Relaxed structures: F-43m BP(110) on P2/c MgWO4(010)

3 cells of BP(110) on 2 of MgWO4(010), with [001] along [100]; the film is strained by +3.1% and +2.0% in the plane and −0.6% along its normal. The learned potential PET-MAD placed the film on the substrate, for up to three pairs of terminations. DFT then relaxed up to 6 Å on each side of the interface, with the rest of the substrate held and the rest of the film rigid, and the same atoms of each slab alone.

The strained slab of F-43m BP(110) alone (42 B and 42 P atoms), relaxed in r2SCAN+rVV10:
84
Lattice="4.658 0 0 0.075 9.815 0 0 0 34.56" pbc="T T F"
P 1.376 1.554 6.862
P 1.402 4.826 6.862
P 1.426 8.098 6.862
B 2.325 3.186 7.309
B 2.35 6.459 7.308
B 2.375 9.73 7.309
B 0.216 1.545 8.523
P 3.778 3.184 8.519
B 0.241 4.817 8.523
P 3.802 6.455 8.519
B 0.265 8.088 8.522
P 3.828 9.727 8.519
P 1.388 1.548 10.114
B 2.55 3.181 10.122
P 1.413 4.819 10.114
B 2.575 6.452 10.121
P 1.437 8.09 10.113
B 2.598 9.724 10.121
B 0.219 1.544 11.71
P 3.733 3.182 11.709
B 0.244 4.817 11.71
P 3.758 6.455 11.708
B 0.269 8.089 11.71
P 3.781 9.726 11.708
P 1.387 1.547 13.304
B 2.555 3.181 13.304
P 1.413 4.819 13.304
B 2.58 6.453 13.304
P 1.438 8.091 13.304
B 2.605 9.725 13.304
B 0.213 1.546 14.894
P 3.729 3.183 14.894
B 0.238 4.817 14.894
P 3.754 6.455 14.894
B 0.263 8.089 14.894
P 3.779 9.726 14.894
P 1.387 1.547 16.485
B 2.555 3.181 16.485
P 1.413 4.819 16.485
B 2.58 6.453 16.485
P 1.438 8.091 16.485
B 2.605 9.725 16.485
B 0.213 1.546 18.075
P 3.729 3.183 18.075
B 0.238 4.817 18.075
P 3.754 6.455 18.075
B 0.263 8.089 18.075
P 3.779 9.726 18.075
P 1.387 1.547 19.665
B 2.555 3.181 19.666
P 1.413 4.819 19.665
B 2.58 6.453 19.666
P 1.438 8.091 19.665
B 2.605 9.725 19.666
B 0.213 1.546 21.256
P 3.729 3.183 21.256
B 0.238 4.817 21.256
P 3.754 6.455 21.256
B 0.263 8.089 21.256
P 3.779 9.726 21.256
P 1.387 1.547 22.846
B 2.555 3.181 22.846
P 1.413 4.819 22.846
B 2.58 6.453 22.846
P 1.438 8.091 22.846
B 2.605 9.725 22.846
B 0.208 1.544 24.432
P 3.726 3.183 24.435
B 0.233 4.816 24.432
P 3.751 6.454 24.435
B 0.258 8.087 24.432
P 3.776 9.726 24.435
P 1.437 1.548 26.031
B 2.562 3.179 26.039
P 1.462 4.82 26.031
B 2.587 6.45 26.039
P 1.487 8.091 26.031
B 2.612 9.722 26.039
B 4.653 1.55 27.256
B 4.678 4.822 27.256
B 4.703 8.093 27.256
P 3.724 3.188 27.701
P 3.749 6.46 27.701
P 3.774 9.732 27.701
